Relaxed structures: Pm-3m CsCl(110) on F-43m ZnS(100)

6 cells of CsCl(110) on 10 of ZnS(100), with [1-10] along [02-1]; the film is strained by +3.7% and −2.2% in the plane and −0.7% along its normal. The learned potential PET-MAD placed the film on the substrate, for up to three pairs of terminations. DFT then relaxed up to 6 Å on each side of the interface, with the rest of the substrate held and the rest of the film rigid, and the same atoms of each slab alone.

The interface (42 Cl, 42 Cs, 70 S and 70 Zn atoms), relaxed in r2SCAN+rVV10:
224
Lattice="-3.7975 11.3925 0 -11.3925 -3.7975 0 0 0 50.4" pbc="T T F"
Zn -9.499 -1.897 6.762
Zn -5.702 1.901 6.762
Zn -9.499 5.698 6.762
Zn -1.904 5.698 6.762
Zn -5.702 9.496 6.762
S -11.607 -1.897 6.962
S -7.39 -1.896 6.958
S -11.188 1.901 6.958
S -7.809 1.901 6.962
S -3.593 1.901 6.958
S -11.607 5.699 6.962
S -7.39 5.699 6.958
S -4.012 5.698 6.962
S -7.809 9.496 6.962
S -3.593 9.496 6.958
Zn -11.395 0.003 8.349
Zn -7.597 0.001 8.349
Zn -3.8 0.003 8.349
Zn -0.002 0.001 8.349
Zn -11.394 3.799 8.349
Zn -7.597 3.801 8.349
Zn -3.799 3.799 8.349
Zn -11.395 7.598 8.349
Zn -7.597 7.596 8.349
Zn -3.8 7.598 8.349
S -9.496 -0.014 9.699
S -5.698 0.018 9.701
S -1.901 -0.015 9.699
S -13.294 3.783 9.699
S -9.496 3.815 9.701
S -5.699 3.783 9.699
S -1.901 3.815 9.701
S -13.293 7.613 9.701
S -9.496 7.58 9.699
S -5.698 7.613 9.701
Zn -5.696 -1.899 11.039
Zn -9.493 1.899 11.039
Zn -1.898 1.899 11.039
Zn -13.291 5.696 11.039
Zn -5.696 5.696 11.039
Zn -9.493 -1.897 11.06
Zn -5.696 1.901 11.06
Zn -9.493 5.698 11.06
Zn -1.898 5.698 11.06
Zn -5.696 9.496 11.06
S -11.393 -1.899 12.383
S -7.595 -1.899 12.383
S -11.393 1.899 12.383
S -7.595 1.899 12.383
S -3.797 1.899 12.383
S -11.393 5.696 12.383
S -7.595 5.696 12.383
S -3.797 5.696 12.383
S -7.595 9.494 12.383
S -3.797 9.494 12.383
Zn -11.393 0 13.725
Zn -7.595 0 13.725
Zn -3.797 0 13.725
Zn 0 0 13.725
Zn -11.393 3.798 13.725
Zn -7.595 3.798 13.725
Zn -3.797 3.797 13.725
Zn -11.393 7.595 13.725
Zn -7.595 7.595 13.725
Zn -3.797 7.595 13.725
S -9.494 0 15.068
S -5.696 0 15.068
S -1.899 0 15.068
S -13.291 3.797 15.068
S -9.494 3.798 15.068
S -5.696 3.797 15.068
S -1.899 3.797 15.068
S -13.291 7.595 15.068
S -9.494 7.595 15.068
S -5.696 7.595 15.068
Zn -9.494 -1.899 16.41
Zn -5.696 -1.899 16.41
Zn -9.494 1.899 16.41
Zn -5.696 1.899 16.41
Zn -1.899 1.899 16.41
Zn -13.291 5.696 16.41
Zn -9.494 5.696 16.41
Zn -5.696 5.696 16.41
Zn -1.899 5.696 16.41
Zn -5.696 9.494 16.41
S -11.393 -1.899 17.753
S -7.595 -1.899 17.753
S -11.393 1.899 17.753
S -7.595 1.899 17.753
S -3.797 1.899 17.753
S -11.393 5.696 17.753
S -7.595 5.696 17.753
S -3.797 5.696 17.753
S -7.595 9.494 17.753
S -3.797 9.494 17.753
Zn -11.399 0.001 19.077
Zn -7.576 0.003 19.104
Zn -3.798 -0.002 19.104
Zn -0.018 -0.004 19.107
Zn -11.387 3.798 19.083
Zn -7.543 3.797 19.083
Zn -3.826 3.795 19.11
Zn -11.382 7.594 19.083
Zn -7.57 7.598 19.113
Zn -3.847 7.597 19.083
S -1.907 -0.1 20.447
S -9.509 0.039 20.437
S -5.69 0.085 20.447
S -13.315 3.806 20.36
S -9.464 3.802 20.367
S -13.278 7.555 20.433
S -1.887 3.74 20.455
S -5.7 3.81 20.468
S -5.69 7.574 20.467
S -9.501 7.65 20.45
Zn -9.498 -1.907 21.749
Zn -9.394 5.662 21.718
Zn -2.003 5.754 21.712
Zn -5.605 -1.771 21.805
Zn -2 1.745 21.811
Zn -9.472 1.986 21.798
Zn -13.311 5.621 21.797
Zn -5.758 1.958 21.886
Zn -5.691 5.693 21.874
Zn -5.626 9.418 21.896
Zn -11.552 0.002 22.665
Zn -11.27 7.603 22.845
S -11.409 -2.087 23.111
S -7.593 -1.683 23.11
S -11.444 2.102 23.094
S -11.337 5.487 23.104
S -3.767 5.468 23.142
S -7.616 5.908 23.146
S -3.837 2.016 23.211
S -7.562 9.357 23.205
S -7.666 1.878 23.253
S -3.715 9.499 23.26
Zn -8.074 3.943 24.014
Zn -3.286 7.43 24.007
Zn -3.774 -0.013 24.06
Cs -9.916 0.451 25.956
Cl -13.508 3.522 25.996
Cl -9.186 4.02 26.033
Cs -2.616 3.707 26.08
Cs -12.514 6.919 26.232
Cs -8.474 7.625 26.159
Cl -3.678 0.014 26.366
Cs -6.318 2.083 26.523
Cl -5.597 5.637 26.492
Cl -7.252 -1.396 26.647
Cs -4.861 9.324 26.563
Cl -11.404 -2.534 26.657
Cl -12.23 0.397 29.133
Cs -11.273 3.724 29.096
Cl -10.333 7.092 29.148
Cl -8.428 1.557 29.191
Cl -14.127 5.946 29.228
Cs -3.699 6.302 29.231
Cs -9.371 -1.903 29.296
Cs -5.539 -0.743 29.344
Cs -1.814 0.714 29.341
Cl -4.57 2.819 29.272
Cs -7.474 5.002 29.251
Cl -6.607 8.501 29.273
Cl -11.277 -2.567 32.111
Cl -7.48 -1.302 32.111
Cl -3.682 -0.036 32.111
Cs -10.328 0.914 32.111
Cs -6.53 2.18 32.111
Cl -13.176 3.129 32.111
Cs -2.733 3.445 32.111
Cl -9.378 4.395 32.111
Cl -5.581 5.661 32.111
Cs -12.227 6.61 32.111
Cs -8.429 7.876 32.111
Cs -4.632 9.142 32.111
Cs -9.378 -1.934 34.985
Cs -5.581 -0.669 34.985
Cl -12.227 0.281 34.985
Cs -1.784 0.597 34.985
Cl -8.429 1.547 34.985
Cl -4.632 2.812 34.985
Cs -11.277 3.762 34.985
Cs -7.48 5.028 34.985
Cl -14.125 5.977 34.985
Cs -3.682 6.293 34.985
Cl -10.328 7.243 34.985
Cl -6.53 8.509 34.985
Cl -11.277 -2.567 37.859
Cl -7.48 -1.302 37.859
Cl -3.682 -0.036 37.859
Cs -10.328 0.914 37.859
Cs -6.53 2.18 37.859
Cl -13.176 3.129 37.859
Cs -2.733 3.445 37.859
Cl -9.378 4.395 37.859
Cl -5.581 5.661 37.859
Cs -12.227 6.61 37.859
Cs -8.429 7.876 37.859
Cs -4.632 9.142 37.859
Cs -9.385 -1.925 40.749
Cs -5.587 -0.659 40.749
Cs -1.79 0.607 40.749
Cs -11.283 3.771 40.749
Cs -7.486 5.037 40.749
Cs -3.688 6.303 40.749
Cl -12.225 0.279 40.775
Cl -8.427 1.545 40.775
Cl -4.63 2.811 40.775
Cl -14.124 5.975 40.775
Cl -10.326 7.241 40.775
Cl -6.529 8.507 40.775
Cl -11.275 -2.575 43.59
Cl -7.477 -1.309 43.59
Cl -3.68 -0.043 43.59
Cs -10.327 0.912 43.613
Cs -6.529 2.178 43.613
Cl -13.173 3.121 43.59
Cs -2.732 3.444 43.613
Cl -9.376 4.387 43.59
Cl -5.578 5.653 43.59
Cs -12.225 6.609 43.613
Cs -8.428 7.874 43.613
Cs -4.63 9.14 43.613

The strained slab of Pm-3m CsCl(110) alone (42 Cl and 42 Cs atoms), relaxed in r2SCAN+rVV10:
84
Lattice="-3.7975 11.3925 0 -11.3925 -3.7975 0 0 0 30.72" pbc="T T F"
Cl -11.293 -2.573 6.75
Cl -7.492 -1.312 6.745
Cs -10.326 0.921 6.739
Cs -6.529 2.187 6.739
Cs -2.738 3.456 6.735
Cs -12.237 6.617 6.72
Cs -8.432 7.885 6.736
Cs -4.652 9.149 6.743
Cl -3.697 -0.039 6.753
Cl -13.189 3.128 6.752
Cl -9.386 4.395 6.752
Cl -5.592 5.657 6.754
Cs -9.387 -1.934 9.589
Cs -5.592 -0.666 9.597
Cl -12.236 0.278 9.574
Cs -1.795 0.602 9.592
Cl -8.44 1.544 9.58
Cl -4.644 2.812 9.575
Cs -11.278 3.772 9.594
Cs -7.485 5.032 9.594
Cl -14.134 5.977 9.57
Cs -3.688 6.298 9.593
Cl -10.338 7.244 9.585
Cl -6.543 8.509 9.578
Cl -11.282 -2.563 12.499
Cl -7.485 -1.297 12.499
Cl -3.687 -0.031 12.499
Cs -10.333 0.918 12.499
Cs -6.535 2.184 12.499
Cl -13.181 3.134 12.499
Cs -2.738 3.45 12.499
Cl -9.383 4.399 12.499
Cl -5.586 5.665 12.499
Cs -12.232 6.615 12.499
Cs -8.434 7.88 12.499
Cs -4.636 9.146 12.499
Cs -9.383 -1.93 15.372
Cs -5.586 -0.664 15.372
Cl -12.232 0.285 15.372
Cs -1.788 0.602 15.372
Cl -8.434 1.551 15.372
Cl -4.636 2.817 15.372
Cs -11.282 3.767 15.372
Cs -7.485 5.032 15.372
Cl -14.13 5.982 15.372
Cs -3.687 6.298 15.372
Cl -10.333 7.247 15.372
Cl -6.535 8.513 15.372
Cl -11.282 -2.563 18.246
Cl -7.485 -1.297 18.246
Cl -3.687 -0.031 18.246
Cs -10.333 0.918 18.246
Cs -6.535 2.184 18.246
Cl -13.181 3.134 18.246
Cs -2.738 3.45 18.246
Cl -9.383 4.399 18.246
Cl -5.586 5.665 18.246
Cs -12.232 6.615 18.246
Cs -8.434 7.88 18.246
Cs -4.636 9.146 18.246
Cs -9.39 -1.92 21.136
Cs -5.592 -0.654 21.136
Cs -1.795 0.611 21.136
Cs -11.288 3.776 21.136
Cs -7.491 5.042 21.136
Cs -3.693 6.308 21.136
Cl -12.23 0.283 21.163
Cl -8.432 1.549 21.163
Cl -4.635 2.815 21.163
Cl -14.129 5.98 21.163
Cl -10.331 7.246 21.163
Cl -6.534 8.511 21.163
Cl -11.28 -2.571 23.977
Cl -7.482 -1.305 23.977
Cl -3.684 -0.039 23.977
Cs -10.332 0.917 24
Cs -6.534 2.183 24
Cl -13.178 3.126 23.977
Cs -2.737 3.449 24
Cl -9.381 4.392 23.977
Cl -5.583 5.657 23.977
Cs -12.23 6.613 24
Cs -8.433 7.879 24
Cs -4.635 9.145 24

The interface (42 Cl, 42 Cs, 70 S and 70 Zn atoms), relaxed in r2SCAN+rVV10:
224
Lattice="-3.7975 11.3925 0 -11.3925 -3.7975 0 0 0 53.76" pbc="T T F"
S -11.397 -1.899 7.038
S -7.599 1.899 7.038
S -11.397 5.696 7.038
S -3.802 5.696 7.038
S -7.599 9.494 7.038
Zn -11.396 -3.345 8.647
Zn -11.395 -0.449 8.646
Zn -3.8 -0.449 8.646
Zn -7.599 0.452 8.647
Zn -7.597 3.349 8.646
Zn -11.396 4.25 8.647
Zn -3.801 4.25 8.647
Zn -11.395 7.146 8.646
Zn -3.8 7.146 8.646
Zn -7.599 8.047 8.647
S -9.5 0.003 9.911
S -5.699 0.003 9.909
S -1.905 0.003 9.911
S -13.297 3.801 9.911
S -9.496 3.8 9.909
S -5.702 3.801 9.911
S -1.901 3.8 9.909
S -13.294 7.598 9.909
S -9.5 7.598 9.911
S -5.699 7.598 9.909
Zn -9.471 -1.896 11.263
Zn -5.725 -1.896 11.265
Zn -13.268 1.902 11.263
Zn -9.522 1.902 11.265
Zn -5.673 1.902 11.263
Zn -1.927 1.902 11.265
Zn -13.32 5.699 11.265
Zn -9.471 5.699 11.263
Zn -5.725 5.699 11.265
Zn -5.673 9.497 11.263
S -11.395 -1.899 12.591
S -7.598 -1.898 12.62
S -11.395 1.899 12.62
S -7.598 1.899 12.591
S -3.8 1.899 12.62
S -11.395 5.696 12.591
S -7.598 5.697 12.62
S -3.8 5.696 12.591
S -7.598 9.494 12.591
S -3.8 9.494 12.62
Zn -11.393 0 13.946
Zn -7.595 0 13.946
Zn -3.797 0 13.946
Zn 0 0 13.946
Zn -11.393 3.798 13.946
Zn -7.595 3.798 13.946
Zn -3.797 3.797 13.946
Zn -11.393 7.595 13.946
Zn -7.595 7.595 13.946
Zn -3.797 7.595 13.946
S -9.494 0 15.289
S -5.696 0 15.289
S -1.899 0 15.289
S -13.291 3.797 15.289
S -9.494 3.798 15.289
S -5.696 3.797 15.289
S -1.899 3.797 15.289
S -13.291 7.595 15.289
S -9.494 7.595 15.289
S -5.696 7.595 15.289
Zn -9.494 -1.899 16.631
Zn -5.696 -1.899 16.631
Zn -9.494 1.899 16.631
Zn -5.696 1.899 16.631
Zn -1.899 1.899 16.631
Zn -13.291 5.696 16.631
Zn -9.494 5.696 16.631
Zn -5.696 5.696 16.631
Zn -1.899 5.696 16.631
Zn -5.696 9.494 16.631
S -11.393 -1.899 17.974
S -7.595 -1.899 17.974
S -11.393 1.899 17.974
S -7.595 1.899 17.974
S -3.797 1.899 17.974
S -11.393 5.696 17.974
S -7.595 5.696 17.974
S -3.797 5.696 17.974
S -7.595 9.494 17.974
S -3.797 9.494 17.974
Zn -11.393 0 19.316
Zn -7.595 0 19.316
Zn -3.797 0 19.316
Zn 0 0 19.316
Zn -11.393 3.798 19.316
Zn -7.595 3.798 19.316
Zn -3.797 3.797 19.316
Zn -11.393 7.595 19.316
Zn -7.595 7.595 19.316
Zn -3.797 7.595 19.316
S -1.899 0 20.649
S -13.289 3.799 20.649
S -5.696 3.792 20.644
S -9.495 7.594 20.65
S -9.494 0 20.651
S -5.696 0.003 20.671
S -9.497 3.792 20.669
S -1.896 3.791 20.671
S -13.291 7.589 20.675
S -5.696 7.604 20.671
Zn -9.493 -1.876 22.003
Zn -13.268 1.922 21.994
Zn -9.49 1.873 22.01
Zn -5.704 1.924 22.008
Zn -1.901 1.869 22.007
Zn -13.282 5.667 22.014
Zn -9.506 5.715 21.999
Zn -5.701 5.67 21.985
Zn -9.497 9.471 22
Zn -5.697 9.525 22.008
S -7.599 5.701 23.333
S -3.79 5.693 23.323
S -11.395 -1.924 23.361
S -7.594 -1.897 23.352
S -11.386 1.887 23.373
S -7.596 1.918 23.368
S -3.803 1.9 23.367
S -11.389 5.674 23.379
S -7.598 9.52 23.364
S -3.796 9.492 23.37
Zn -11.861 -0.034 24.613
Zn -7.131 0.01 24.617
Zn -3.362 3.817 24.608
Zn -11.855 7.589 24.616
Zn -7.142 7.61 24.583
Zn -4.24 7.577 24.599
Zn -4.278 0.02 24.658
Zn -10.9 3.767 24.67
Zn -8.049 3.835 24.651
Zn -14.723 7.576 24.662
S -1.921 3.835 26.231
S -5.7 7.448 26.194
S -5.725 -0.044 26.276
S -9.465 3.814 26.298
S -13.265 7.694 26.264
Cl -1.233 0.274 29.349
Cs -4.065 2.45 29.343
Cl -8.814 -2.198 29.45
Cs -7.887 1.249 29.403
Cl -6.95 4.664 29.357
Cs -13.612 5.663 29.424
Cl -3.161 5.992 29.422
Cs -9.787 6.896 29.409
Cl -5.004 -1.041 29.506
Cs -11.688 -0.016 29.473
Cl -10.789 3.451 29.47
Cs -5.994 8.19 29.569
Cs -10.732 -2.879 32.249
Cl -5.982 1.861 32.228
Cl -2.202 3.113 32.242
Cs -5.042 5.301 32.238
Cl -11.692 6.296 32.242
Cs -6.936 -1.621 32.277
Cs -3.133 -0.333 32.275
Cl -9.784 0.608 32.265
Cs -12.658 2.817 32.277
Cs -8.844 4.068 32.259
Cl -7.908 7.52 32.283
Cl -4.082 8.839 32.292
Cl -8.84 -2.255 35.142
Cl -5.043 -0.99 35.142
Cs -11.688 -0.04 35.142
Cl -1.245 0.276 35.142
Cs -7.891 1.226 35.142
Cs -4.093 2.491 35.142
Cl -10.739 3.441 35.142
Cl -6.941 4.707 35.142
Cs -13.587 5.656 35.142
Cl -3.144 5.973 35.142
Cs -9.79 6.922 35.142
Cs -5.992 8.188 35.142
Cs -10.739 -2.888 38.016
Cs -6.942 -1.623 38.016
Cs -3.144 -0.357 38.016
Cl -9.79 0.593 38.016
Cl -5.992 1.859 38.016
Cs -12.638 2.808 38.016
Cl -2.195 3.124 38.016
Cs -8.84 4.074 38.016
Cs -5.043 5.34 38.016
Cl -11.688 6.289 38.016
Cl -7.891 7.555 38.016
Cl -4.093 8.821 38.016
Cl -8.84 -2.255 40.889
Cl -5.043 -0.99 40.889
Cs -11.688 -0.04 40.889
Cl -1.245 0.276 40.889
Cs -7.891 1.226 40.889
Cs -4.093 2.491 40.889
Cl -10.739 3.441 40.889
Cl -6.941 4.707 40.889
Cs -13.587 5.656 40.889
Cl -3.144 5.973 40.889
Cs -9.79 6.922 40.889
Cs -5.992 8.188 40.889
Cs -10.745 -2.879 43.78
Cs -6.948 -1.613 43.78
Cs -3.15 -0.347 43.78
Cl -9.788 0.591 43.806
Cl -5.99 1.857 43.806
Cs -12.644 2.817 43.78
Cl -2.193 3.123 43.806
Cs -8.847 4.083 43.78
Cs -5.049 5.349 43.78
Cl -11.687 6.287 43.806
Cl -7.889 7.553 43.806
Cl -4.092 8.819 43.806
Cl -8.838 -2.263 46.621
Cl -5.04 -0.997 46.621
Cs -11.687 -0.042 46.644
Cl -1.243 0.269 46.621
Cs -7.89 1.224 46.644
Cs -4.092 2.49 46.644
Cl -10.736 3.433 46.621
Cl -6.939 4.699 46.621
Cs -13.586 5.655 46.644
Cl -3.141 5.965 46.621
Cs -9.788 6.92 46.644
Cs -5.991 8.186 46.644
